Relaxed structures from a DFT study of the etch step *GaF2 + HCl(g) → *GaF2-Cl + H (on 1 N) (HCl splitting its H-Cl bond) on GaN(0001), with three F for every four top Ga atoms

They can include metastable forms and reference structures, such as a clean host or a free molecule. Learned potentials proposed many of the starting structures, and made any amorphous part.

A slab (F9Ga48H9N48), relaxed in r2SCAN+rVV10 with the first 57 atoms held:
114
Lattice="11.0056 0 0 -5.5028 9.5311 0 0 0 27.5" pbc="T T F"
H 1.827 0.012 6
H -0.903 1.589 6
H 1.827 3.165 6
H 7.33 3.189 6
H 4.599 4.766 6
H 7.33 6.342 6
H 1.827 6.366 6
H -0.903 7.943 6
H 1.827 9.519 6
N 7.339 0.003 7.02
N 4.586 1.589 6.953
N 10.085 1.589 7.02
N 1.836 3.18 7.02
N 7.339 3.174 7.02
N -0.917 4.766 6.953
N 4.582 4.766 7.02
N -3.667 6.357 7.02
N 1.836 6.351 7.02
N -0.921 7.943 7.02
N 4.586 7.943 6.953
N -3.667 9.528 7.02
Ga 3.708 0.068 7.603
Ga 0.917 1.589 7.64
Ga 6.341 1.589 7.603
Ga 3.708 3.109 7.603
Ga -1.795 3.245 7.603
Ga 0.839 4.766 7.603
Ga 6.42 4.766 7.64
Ga -1.795 6.286 7.603
Ga 3.708 6.422 7.603
Ga 0.917 7.943 7.64
Ga 6.341 7.943 7.603
Ga 3.708 9.463 7.603
N 3.668 0 9.559
N 9.171 0 9.559
N 0.917 1.589 9.559
N 6.42 1.589 9.559
N -1.834 3.177 9.559
N 3.668 3.177 9.559
N 0.917 4.766 9.559
N 6.42 4.766 9.559
N -1.834 6.354 9.559
N 3.668 6.354 9.559
N -4.586 7.943 9.559
N 0.917 7.943 9.559
Ga 1.834 0 10.197
Ga 7.337 0 10.197
Ga -0.917 1.589 10.197
Ga 4.586 1.589 10.197
Ga 1.834 3.177 10.197
Ga 7.337 3.177 10.197
Ga -0.917 4.766 10.197
Ga 4.586 4.766 10.197
Ga -3.669 6.354 10.197
Ga 1.834 6.354 10.197
Ga -0.917 7.943 10.197
Ga 4.586 7.943 10.197
N 1.836 0.002 12.15
N 4.615 1.597 12.117
N 1.825 3.145 12.115
N 7.334 3.182 12.15
N -0.939 4.744 12.117
N 4.566 4.787 12.115
N -3.677 6.381 12.116
N 1.832 6.354 12.149
N -0.885 7.934 12.116
N -0.914 1.59 12.185
N 4.587 7.941 12.187
N 1.832 9.529 12.185
Ga 3.7 0 12.718
Ga 3.669 3.177 12.711
Ga 0.902 4.739 12.717
Ga 6.404 4.793 12.724
Ga -1.834 6.354 12.712
Ga 0.927 1.577 12.845
Ga 6.424 1.603 12.84
Ga 9.157 3.18 12.84
Ga 3.654 6.351 12.84
Ga 0.922 7.928 12.845
Ga -4.576 7.954 12.84
Ga 9.172 0 12.853
N 3.793 0 14.609
N 3.668 3.177 14.61
N 0.856 4.658 14.608
N 6.357 4.875 14.614
N -1.835 6.354 14.611
N 9.172 0 14.827
N 0.968 1.56 14.836
N 6.42 1.647 14.833
N 9.121 3.207 14.833
N 3.617 6.324 14.832
N 0.916 7.884 14.837
N -4.534 7.972 14.832
Ga 4.536 1.634 15.327
Ga 1.898 3.199 15.325
Ga 4.57 4.699 15.329
Ga -0.93 4.831 15.325
Ga -3.604 6.334 15.331
Ga -0.969 7.898 15.326
Ga 2.046 0 15.41
Ga 7.317 0.001 15.433
Ga -0.908 1.607 15.434
Ga 7.231 3.36 15.409
Ga 1.729 6.171 15.41
Ga 4.597 7.924 15.43
F 3.117 1.431 16.657
F 5.451 3.564 16.656
F 2.439 4.53 16.654
F 7.939 5.003 16.658
F -0.047 5.959 16.656
F -2.39 8.095 16.655
F 7.022 0.005 17.174
F -0.757 1.87 17.173
F 4.751 7.658 17.169

A slab (ClF9Ga48H10N48), relaxed in r2SCAN+rVV10 with the first 57 atoms held:
116
Lattice="11.0056 0 0 -5.5028 9.5311 0 0 0 27.5" pbc="T T F"
H 1.827 0.012 6
H -0.903 1.589 6
H 1.827 3.165 6
H 7.33 3.189 6
H 4.599 4.766 6
H 7.33 6.342 6
H 1.827 6.366 6
H -0.903 7.943 6
H 1.827 9.519 6
N 7.339 0.003 7.02
N 4.586 1.589 6.953
N 10.085 1.589 7.02
N 1.836 3.18 7.02
N 7.339 3.174 7.02
N -0.917 4.766 6.953
N 4.582 4.766 7.02
N -3.667 6.357 7.02
N 1.836 6.351 7.02
N -0.921 7.943 7.02
N 4.586 7.943 6.953
N -3.667 9.528 7.02
Ga 3.708 0.068 7.603
Ga 0.917 1.589 7.64
Ga 6.341 1.589 7.603
Ga 3.708 3.109 7.603
Ga -1.795 3.245 7.603
Ga 0.839 4.766 7.603
Ga 6.42 4.766 7.64
Ga -1.795 6.286 7.603
Ga 3.708 6.422 7.603
Ga 0.917 7.943 7.64
Ga 6.341 7.943 7.603
Ga 3.708 9.463 7.603
N 3.668 0 9.559
N 9.171 0 9.559
N 0.917 1.589 9.559
N 6.42 1.589 9.559
N -1.834 3.177 9.559
N 3.668 3.177 9.559
N 0.917 4.766 9.559
N 6.42 4.766 9.559
N -1.834 6.354 9.559
N 3.668 6.354 9.559
N -4.586 7.943 9.559
N 0.917 7.943 9.559
Ga 1.834 0 10.197
Ga 7.337 0 10.197
Ga -0.917 1.589 10.197
Ga 4.586 1.589 10.197
Ga 1.834 3.177 10.197
Ga 7.337 3.177 10.197
Ga -0.917 4.766 10.197
Ga 4.586 4.766 10.197
Ga -3.669 6.354 10.197
Ga 1.834 6.354 10.197
Ga -0.917 7.943 10.197
Ga 4.586 7.943 10.197
N 1.84 0.002 12.143
N -0.897 1.571 12.132
N 1.845 3.176 12.131
N 7.302 3.187 12.132
N -0.925 4.747 12.128
N 4.58 4.783 12.126
N 1.799 6.349 12.131
N -3.658 6.351 12.132
N 4.603 7.96 12.134
N 4.592 1.604 12.176
N -0.909 7.927 12.174
N 1.841 9.529 12.163
Ga 3.68 0 12.464
Ga 9.193 0 12.841
Ga 0.932 1.607 12.809
Ga 6.443 1.596 12.844
Ga 3.663 3.224 12.831
Ga 9.148 3.152 12.758
Ga 0.896 4.742 12.817
Ga 6.399 4.79 12.824
Ga -1.84 6.306 12.832
Ga 3.645 6.38 12.756
Ga -4.571 7.925 12.804
Ga 0.94 7.936 12.849
N 3.592 6.458 14.649
N 1.005 1.565 14.711
N 9.095 3.072 14.651
N 3.688 3.254 14.739
N -1.814 6.276 14.741
N -4.497 7.966 14.708
N 9.222 0 14.823
N 6.413 1.595 14.776
N 0.857 4.692 14.752
N 6.358 4.84 14.757
N 0.91 7.937 14.779
Ga 7.349 0.001 15.378
Ga -0.819 1.633 15.371
Ga 7.28 3.272 15.397
Ga -0.998 4.6 15.446
Ga 4.502 4.93 15.447
Ga 1.777 6.258 15.395
Ga 4.683 7.896 15.366
Ga 1.865 3.175 15.474
Ga -3.638 6.357 15.475
Ga 1.76 0 15.587
Ga 4.644 1.815 15.599
Ga -0.859 7.715 15.601
N 3.762 0 15.887
F -0.3 3.119 16.666
F 8.226 4.403 16.686
F 2.728 5.125 16.684
F 5.199 6.423 16.666
F 5.509 3.008 16.798
F 0.009 6.52 16.798
H 3.704 0.001 16.916
F 2.517 2.261 16.932
F -2.989 7.272 16.933
F 7.248 0.004 17.15
Cl 0.173 0.006 17.28

A slab (ClF9Ga48H10N48), relaxed in r2SCAN+rVV10 with the first 57 atoms held:
116
Lattice="11.0056 0 0 -5.5028 9.5311 0 0 0 27.5" pbc="T T F"
H 1.827 0.012 6
H -0.903 1.589 6
H 1.827 3.165 6
H 7.33 3.189 6
H 4.599 4.766 6
H 7.33 6.342 6
H 1.827 6.366 6
H -0.903 7.943 6
H 1.827 9.519 6
N 7.339 0.003 7.02
N 4.586 1.589 6.953
N 10.085 1.589 7.02
N 1.836 3.18 7.02
N 7.339 3.174 7.02
N -0.917 4.766 6.953
N 4.582 4.766 7.02
N -3.667 6.357 7.02
N 1.836 6.351 7.02
N -0.921 7.943 7.02
N 4.586 7.943 6.953
N -3.667 9.528 7.02
Ga 3.708 0.068 7.603
Ga 0.917 1.589 7.64
Ga 6.341 1.589 7.603
Ga 3.708 3.109 7.603
Ga -1.795 3.245 7.603
Ga 0.839 4.766 7.603
Ga 6.42 4.766 7.64
Ga -1.795 6.286 7.603
Ga 3.708 6.422 7.603
Ga 0.917 7.943 7.64
Ga 6.341 7.943 7.603
Ga 3.708 9.463 7.603
N 3.668 0 9.559
N 9.171 0 9.559
N 0.917 1.589 9.559
N 6.42 1.589 9.559
N -1.834 3.177 9.559
N 3.668 3.177 9.559
N 0.917 4.766 9.559
N 6.42 4.766 9.559
N -1.834 6.354 9.559
N 3.668 6.354 9.559
N -4.586 7.943 9.559
N 0.917 7.943 9.559
Ga 1.834 0 10.197
Ga 7.337 0 10.197
Ga -0.917 1.589 10.197
Ga 4.586 1.589 10.197
Ga 1.834 3.177 10.197
Ga 7.337 3.177 10.197
Ga -0.917 4.766 10.197
Ga 4.586 4.766 10.197
Ga -3.669 6.354 10.197
Ga 1.834 6.354 10.197
Ga -0.917 7.943 10.197
Ga 4.586 7.943 10.197
N 4.615 1.58 12.143
N 1.847 3.157 12.121
N 7.329 3.187 12.144
N -0.934 4.739 12.099
N 4.566 4.773 12.134
N -3.673 6.378 12.1
N 1.826 6.367 12.148
N -0.895 7.956 12.126
N 1.831 0.003 12.157
N 7.342 0.001 12.183
N -0.917 1.587 12.166
N 4.578 7.926 12.177
Ga 0.9 4.751 12.698
Ga 6.413 4.801 12.737
Ga -1.829 6.35 12.685
Ga 3.683 0.003 12.78
Ga 0.92 1.597 12.811
Ga 6.438 1.606 12.846
Ga 3.687 3.159 12.762
Ga 9.155 3.179 12.816
Ga 3.644 6.339 12.846
Ga 0.915 7.943 12.848
Ga 6.42 7.934 12.811
Ga 3.679 9.524 12.841
N 0.85 4.689 14.583
N 6.387 4.909 14.623
N -1.809 6.335 14.556
N 3.698 0.004 14.725
N 3.7 3.129 14.698
N 0.949 1.612 14.787
N 6.463 1.652 14.834
N 9.129 3.196 14.781
N 3.591 6.298 14.848
N -4.565 7.932 14.782
N 0.896 7.923 14.84
N 3.703 9.518 14.808
Ga 1.877 3.249 15.277
Ga -0.944 4.818 15.31
Ga -3.641 9.518 15.3
Ga 7.356 0.006 15.433
Ga -0.919 1.62 15.411
Ga 4.619 1.584 15.407
Ga 7.264 3.388 15.413
Ga 4.606 4.705 15.361
Ga 1.693 6.2 15.411
Ga -3.539 6.364 15.37
Ga -0.991 7.87 15.353
Ga 4.584 7.893 15.426
F 8.094 4.897 16.614
F 0.005 5.984 16.632
F 5.565 3.758 16.722
F 2.364 4.433 16.695
F -2.368 7.653 16.678
F -0.757 1.973 17.134
F 4.847 7.553 17.141
F 1.788 0.33 17.229
F 1.864 9.461 17.192
H 2.735 0.585 17.523
Cl 4.37 1.189 17.609

A slab (ClF9Ga48H10N48), relaxed in r2SCAN+rVV10 with the first 57 atoms held:
116
Lattice="11.0056 0 0 -5.5028 9.5311 0 0 0 27.5" pbc="T T F"
H 1.827 0.012 6
H -0.903 1.589 6
H 1.827 3.165 6
H 7.33 3.189 6
H 4.599 4.766 6
H 7.33 6.342 6
H 1.827 6.366 6
H -0.903 7.943 6
H 1.827 9.519 6
N 7.339 0.003 7.02
N 4.586 1.589 6.953
N 10.085 1.589 7.02
N 1.836 3.18 7.02
N 7.339 3.174 7.02
N -0.917 4.766 6.953
N 4.582 4.766 7.02
N -3.667 6.357 7.02
N 1.836 6.351 7.02
N -0.921 7.943 7.02
N 4.586 7.943 6.953
N -3.667 9.528 7.02
Ga 3.708 0.068 7.603
Ga 0.917 1.589 7.64
Ga 6.341 1.589 7.603
Ga 3.708 3.109 7.603
Ga -1.795 3.245 7.603
Ga 0.839 4.766 7.603
Ga 6.42 4.766 7.64
Ga -1.795 6.286 7.603
Ga 3.708 6.422 7.603
Ga 0.917 7.943 7.64
Ga 6.341 7.943 7.603
Ga 3.708 9.463 7.603
N 3.668 0 9.559
N 9.171 0 9.559
N 0.917 1.589 9.559
N 6.42 1.589 9.559
N -1.834 3.177 9.559
N 3.668 3.177 9.559
N 0.917 4.766 9.559
N 6.42 4.766 9.559
N -1.834 6.354 9.559
N 3.668 6.354 9.559
N -4.586 7.943 9.559
N 0.917 7.943 9.559
Ga 1.834 0 10.197
Ga 7.337 0 10.197
Ga -0.917 1.589 10.197
Ga 4.586 1.589 10.197
Ga 1.834 3.177 10.197
Ga 7.337 3.177 10.197
Ga -0.917 4.766 10.197
Ga 4.586 4.766 10.197
Ga -3.669 6.354 10.197
Ga 1.834 6.354 10.197
Ga -0.917 7.943 10.197
Ga 4.586 7.943 10.197
N 4.605 1.575 12.128
N 1.829 3.148 12.1
N 7.329 3.168 12.147
N -0.939 4.757 12.135
N 4.572 4.792 12.098
N 1.827 6.349 12.144
N -3.656 6.37 12.121
N -0.886 7.951 12.141
N 1.831 0.001 12.158
N -0.923 1.605 12.176
N 4.584 7.944 12.168
N 1.839 9.525 12.183
Ga 3.674 3.18 12.684
Ga 0.91 4.73 12.731
Ga 6.403 4.78 12.704
Ga 9.182 0.006 12.841
Ga 0.917 1.597 12.817
Ga 6.417 1.588 12.841
Ga 9.147 3.193 12.846
Ga -1.816 6.371 12.761
Ga 3.652 6.352 12.816
Ga 6.423 7.934 12.805
Ga -1.82 9.528 12.78
Ga 0.935 7.925 12.852
N 3.694 3.197 14.556
N 0.886 4.623 14.618
N 6.353 4.843 14.587
N -1.802 6.402 14.695
N -1.804 9.526 14.727
N 9.205 0.013 14.81
N 0.937 1.6 14.786
N 6.399 1.608 14.833
N 9.093 3.232 14.848
N 3.626 6.334 14.781
N -4.552 7.92 14.784
N 0.958 7.879 14.839
Ga 1.861 0.013 15.3
Ga 4.512 1.662 15.349
Ga 4.56 4.713 15.313
Ga -3.624 6.283 15.279
Ga -0.92 1.638 15.429
Ga 1.964 3.169 15.369
Ga 7.195 3.329 15.41
Ga -0.895 4.825 15.358
Ga 1.761 6.141 15.412
Ga -0.887 7.945 15.411
Ga 4.585 7.91 15.409
Ga 1.851 9.527 15.433
F 5.511 3.545 16.632
F 2.59 4.633 16.614
F 3.142 1.878 16.678
F 7.869 5.106 16.697
F 0.065 5.766 16.72
F -0.664 1.972 17.146
F 4.749 7.555 17.132
F 7.344 0.077 17.191
F -3.733 9.215 17.229
H -2.793 8.938 17.527
Cl -1.173 8.301 17.615

A slab (ClF9Ga48H10N48), relaxed in r2SCAN+rVV10 with the first 57 atoms held:
116
Lattice="11.0056 0 0 -5.5028 9.5311 0 0 0 27.5" pbc="T T F"
H 1.827 0.012 6
H -0.903 1.589 6
H 1.827 3.165 6
H 7.33 3.189 6
H 4.599 4.766 6
H 7.33 6.342 6
H 1.827 6.366 6
H -0.903 7.943 6
H 1.827 9.519 6
N 7.339 0.003 7.02
N 4.586 1.589 6.953
N 10.085 1.589 7.02
N 1.836 3.18 7.02
N 7.339 3.174 7.02
N -0.917 4.766 6.953
N 4.582 4.766 7.02
N -3.667 6.357 7.02
N 1.836 6.351 7.02
N -0.921 7.943 7.02
N 4.586 7.943 6.953
N -3.667 9.528 7.02
Ga 3.708 0.068 7.603
Ga 0.917 1.589 7.64
Ga 6.341 1.589 7.603
Ga 3.708 3.109 7.603
Ga -1.795 3.245 7.603
Ga 0.839 4.766 7.603
Ga 6.42 4.766 7.64
Ga -1.795 6.286 7.603
Ga 3.708 6.422 7.603
Ga 0.917 7.943 7.64
Ga 6.341 7.943 7.603
Ga 3.708 9.463 7.603
N 3.668 0 9.559
N 9.171 0 9.559
N 0.917 1.589 9.559
N 6.42 1.589 9.559
N -1.834 3.177 9.559
N 3.668 3.177 9.559
N 0.917 4.766 9.559
N 6.42 4.766 9.559
N -1.834 6.354 9.559
N 3.668 6.354 9.559
N -4.586 7.943 9.559
N 0.917 7.943 9.559
Ga 1.834 0 10.197
Ga 7.337 0 10.197
Ga -0.917 1.589 10.197
Ga 4.586 1.589 10.197
Ga 1.834 3.177 10.197
Ga 7.337 3.177 10.197
Ga -0.917 4.766 10.197
Ga 4.586 4.766 10.197
Ga -3.669 6.354 10.197
Ga 1.834 6.354 10.197
Ga -0.917 7.943 10.197
Ga 4.586 7.943 10.197
N 1.838 0.003 12.144
N 4.609 1.579 12.133
N 1.83 3.138 12.112
N -0.943 4.764 12.137
N 4.584 4.787 12.11
N 1.824 6.338 12.143
N -3.651 6.372 12.111
N -0.887 7.946 12.136
N 4.559 7.936 12.142
N 7.331 0.005 12.187
N -0.907 1.604 12.175
N 7.329 3.181 12.162
Ga 3.676 3.179 12.7
Ga 0.903 4.719 12.735
Ga 6.417 4.806 12.749
Ga 9.185 0.008 12.8
Ga 0.932 1.575 12.848
Ga 6.414 1.61 12.848
Ga 9.156 3.192 12.841
Ga 3.649 6.341 12.813
Ga -1.825 6.378 12.78
Ga 0.93 7.916 12.83
Ga 6.405 7.936 12.755
Ga -1.817 9.525 12.776
N 3.703 3.186 14.58
N 0.876 4.604 14.626
N 6.388 4.908 14.644
N -1.8 6.426 14.718
N 6.369 7.93 14.66
N -1.782 9.517 14.706
N 9.193 0.017 14.763
N 0.962 1.54 14.849
N 9.126 3.219 14.826
N 3.615 6.311 14.786
N 0.977 7.879 14.82
N 6.413 1.633 14.889
Ga 7.368 0.001 15.277
Ga 4.587 4.707 15.313
Ga -0.913 4.837 15.347
Ga 4.57 7.909 15.348
Ga -0.907 1.62 15.411
Ga 4.498 1.639 15.374
Ga 1.965 3.143 15.384
Ga 1.76 6.119 15.405
Ga -3.608 6.421 15.398
Ga -0.871 7.963 15.438
Ga -3.603 9.414 15.351
Ga 7.251 3.4 15.453
F 2.537 4.602 16.638
F 3.08 1.784 16.683
F 5.476 3.567 16.663
F 7.969 4.926 16.677
F 0.054 5.849 16.699
F -3.188 8.017 16.693
F 4.681 7.71 17.103
F -0.915 1.77 17.172
F 2.011 9.439 17.226
H 1.053 9.145 17.528
Cl -0.576 8.744 17.594
